Relaxed structures: Sc4N2Se3

In Sc4N2Se3, every N atom was replaced by P or As. Each began in the structure of Sc4N2Se3, and the atoms and the lattice relaxed within its symmetry.

Sc4N2Se3 (C2/m), relaxed in PBEsol (VASP):
{"group": "C2/m", "cell": {"a": 12.402, "b": 3.655, "c": 9.498, "beta": 129.04}, "sites": [["N", "4i", 0.1449, 0.5, 0.3654], ["Sc", "4i", 0.0571, 0.5, 0.8441], ["Sc", "4i", 0.2361, 0, 0.3585], ["Se", "2a", 0, 0, 0], ["Se", "4i", 0.1704, 0, 0.7729]]}

Sc4N2Se3 (C2/m), relaxed in r2SCAN (VASP):
{"group": "C2/m", "cell": {"a": 12.542, "b": 3.692, "c": 9.553, "beta": 128.75}, "sites": [["N", "4i", 0.1444, 0.5, 0.3665], ["Sc", "4i", 0.0554, 0.5, 0.841], ["Sc", "4i", 0.2358, 0, 0.3584], ["Se", "2a", 0, 0, 0], ["Se", "4i", 0.1694, 0, 0.7719]]}

Sc4N2Se3 (C2/m), relaxed in BEEF-vdW (VASP):
{"group": "C2/m", "cell": {"a": 12.631, "b": 3.714, "c": 9.63, "beta": 128.66}, "sites": [["N", "4i", 0.1452, 0.5, 0.3675], ["Sc", "4i", 0.0536, 0.5, 0.8383], ["Sc", "4i", 0.2361, 0, 0.3595], ["Se", "2a", 0, 0, 0], ["Se", "4i", 0.1674, 0, 0.7701]]}

Sc4P2Se3 (C2/m), relaxed in PBEsol (VASP):
{"group": "C2/m", "cell": {"a": 12.633, "b": 3.826, "c": 9.499, "beta": 121.3}, "sites": [["P", "4i", 0.1059, 0.5, 0.3895], ["Sc", "4i", 0.0905, 0.5, 0.8795], ["Sc", "4i", 0.2065, 0, 0.3201], ["Se", "2a", 0, 0, 0], ["Se", "4i", 0.1995, 0, 0.8033]]}

Sc4P2Se3 (C2/m), relaxed in r2SCAN (VASP):
{"group": "C2/m", "cell": {"a": 12.823, "b": 3.878, "c": 9.66, "beta": 121.41}, "sites": [["P", "4i", 0.1082, 0.5, 0.3871], ["Sc", "4i", 0.0886, 0.5, 0.8767], ["Sc", "4i", 0.209, 0, 0.3222], ["Se", "2a", 0, 0, 0], ["Se", "4i", 0.2009, 0, 0.808]]}

Sc4P2Se3 (C2/m), relaxed in BEEF-vdW (VASP):
{"group": "C2/m", "cell": {"a": 12.912, "b": 3.899, "c": 9.737, "beta": 121.66}, "sites": [["P", "4i", 0.1086, 0.5, 0.3871], ["Sc", "4i", 0.0887, 0.5, 0.8764], ["Sc", "4i", 0.2088, 0, 0.3237], ["Se", "2a", 0, 0, 0], ["Se", "4i", 0.1996, 0, 0.8067]]}

Sc4As2Se3 (C2/m), relaxed in PBEsol (VASP):
{"group": "C2/m", "cell": {"a": 12.648, "b": 3.844, "c": 9.49, "beta": 120.09}, "sites": [["As", "4i", 0.0989, 0.5, 0.3971], ["Sc", "4i", 0.0935, 0.5, 0.8831], ["Sc", "4i", 0.2031, 0, 0.3151], ["Se", "2a", 0, 0, 0], ["Se", "4i", 0.2035, 0, 0.8068]]}

Sc4As2Se3 (C2/m), relaxed in r2SCAN (VASP):
{"group": "C2/m", "cell": {"a": 12.866, "b": 3.902, "c": 9.688, "beta": 120.4}, "sites": [["As", "4i", 0.1026, 0.5, 0.3925], ["Sc", "4i", 0.0913, 0.5, 0.88], ["Sc", "4i", 0.2066, 0, 0.3176], ["Se", "2a", 0, 0, 0], ["Se", "4i", 0.2043, 0, 0.8118]]}

Sc4As2Se3 (C2/m), relaxed in BEEF-vdW (VASP):
{"group": "C2/m", "cell": {"a": 12.944, "b": 3.923, "c": 9.748, "beta": 120.41}, "sites": [["As", "4i", 0.1016, 0.5, 0.3943], ["Sc", "4i", 0.0919, 0.5, 0.8801], ["Sc", "4i", 0.2053, 0, 0.3181], ["Se", "2a", 0, 0, 0], ["Se", "4i", 0.2041, 0, 0.811]]}
